Relaxed surfaces of ScRuGa2 (P21/m)

Miller indices refer to the conventional cell with roughly a = 4.4 Å, b = 6.1 Å, c = 5.2 Å, beta = 107.4°. A slab's termination, or an adsorbate's site, needn't be the most stable one. Unless it was free, the lattice is the bulk crystal's, which may come from another functional.

A (001) slab (12 Ga, 6 Ru and 6 Sc atoms), relaxed in r2SCAN:
24
Lattice="4.3748 0 0 0 6.0706 0 0 0 28.2209" pbc="T T F"
Sc 1.547 4.553 7.766
Ga 3.633 0.299 8.053
Ga 3.633 2.737 8.053
Ru 1.464 1.518 8.615
Ru 0.009 4.553 9.679
Ga 2.165 3.286 10.358
Ga 2.165 5.82 10.358
Sc 4.347 1.518 10.91
Sc 0.02 4.553 12.382
Ga 2.154 0.273 12.963
Ga 2.154 2.762 12.963
Ru 4.314 1.518 13.606
Ru 2.897 4.553 14.615
Ga 0.682 3.308 15.257
Ga 0.682 5.798 15.257
Sc 2.816 1.518 15.839
Sc 2.863 4.553 17.311
Ga 0.671 0.25 17.863
Ga 0.671 2.785 17.863
Ru 2.827 1.518 18.542
Ru 1.372 4.553 19.606
Ga 3.578 3.334 20.168
Ga 3.578 5.772 20.168
Sc 1.289 1.518 20.455

A (001) slab with Ga6Ru2 beyond the crystal's formula (26 Ga, 12 Ru and 10 Sc atoms), relaxed in r2SCAN:
48
Lattice="4.3748 0 0 0 12.1412 0 0 0 28.2209" pbc="T T F"
Sc 1.599 10.633 7.745
Ga 1.712 4.522 7.83
Ga 3.606 8.667 7.998
Ga 3.695 0.415 8.086
Ga 3.726 2.913 8.121
Ga 3.638 6.198 8.123
Ru 1.537 1.77 8.6
Ru 1.437 7.395 8.604
Ru 4.332 10.537 9.545
Ru 0.131 4.586 9.798
Ga 2.141 11.908 10.245
Ga 2.128 9.31 10.276
Ga 2.269 3.339 10.47
Ga 2.247 5.818 10.47
Sc 0.042 1.544 10.877
Sc 0.009 7.568 10.917
Sc 0.018 10.615 12.305
Sc 0.033 4.561 12.456
Ga 2.171 0.248 12.871
Ga 2.148 8.845 12.923
Ga 2.161 2.744 13.006
Ga 2.133 6.376 13.048
Ru 4.324 1.49 13.567
Ru 4.296 7.608 13.651
Ru 2.914 10.604 14.57
Ru 2.886 4.581 14.654
Ga 0.675 3.327 15.215
Ga 0.703 11.835 15.172
Ga 0.688 9.367 15.298
Ga 0.665 5.822 15.35
Sc 2.803 1.51 15.765
Sc 2.818 7.597 15.916
Sc 2.794 4.526 17.344
Sc 2.827 10.644 17.304
Ga 0.588 0.252 17.75
Ga 0.567 2.732 17.751
Ga 0.707 8.902 17.945
Ga 0.695 6.304 17.976
Ru 2.704 1.485 18.423
Ru 2.879 7.675 18.675
Ru 1.299 4.301 19.621
Ru 1.399 10.817 19.617
Ga 3.484 3.157 20.1
Ga 3.515 5.655 20.135
Ga 3.573 12.013 20.098
Ga 3.605 9.545 20.223
Ga 1.124 1.549 20.391
Sc 1.236 7.579 20.476

A (001) slab with Ga4Ru2 beyond the crystal's formula (24 Ga, 12 Ru and 10 Sc atoms), relaxed in r2SCAN:
46
Lattice="7.4827 0 0 2.3672 7.0984 0 0 0 28.2209" pbc="T T F"
Sc 2.088 4.892 7.814
Ga 7.135 0.849 8.144
Ga 1.833 2.081 8.089
Ga 4.834 4.241 8.091
Ga 6.691 5.92 8.146
Ru 7.134 3.357 8.647
Ru 4.313 6.717 8.649
Ru 3.713 2.632 9.563
Ru 8.655 6.16 9.698
Ga 3.909 0.192 10.304
Ga 5.966 1.678 10.303
Ga 1.44 3.651 10.401
Ga 3.468 5.109 10.399
Sc 1.198 0.835 10.925
Sc 6.218 4.449 10.932
Sc 3.692 2.664 12.317
Sc 8.647 6.172 12.408
Ga 6.391 1.969 12.949
Ga 5.865 6.98 12.933
Ga 8.426 3.409 12.986
Ga 3.858 5.507 12.969
Ru 1.179 0.936 13.605
Ru 6.128 4.498 13.621
Ru 5.38 0.3 14.6
Ru 2.846 3.862 14.616
Ga 3.082 1.389 15.235
Ga 5.117 2.829 15.272
Ga 8.01 4.917 15.288
Ga 2.534 6.389 15.252
Sc 5.228 5.724 15.813
Sc 7.816 2.134 15.904
Sc 5.29 0.349 17.289
Sc 2.827 3.963 17.296
Ga 2.585 1.147 17.82
Ga 2.925 6.787 17.822
Ga 5.541 3.12 17.918
Ga 7.598 4.606 17.917
Ru 5.22 5.736 18.523
Ru 7.795 2.166 18.658
Ru 4.374 1.441 19.573
Ru 2.079 5.179 19.571
Ga 6.674 0.556 20.129
Ga 2.192 2.717 20.132
Ga 4.373 3.949 20.077
Ga 7.184 5.976 20.075
Sc 4.304 7.004 20.407
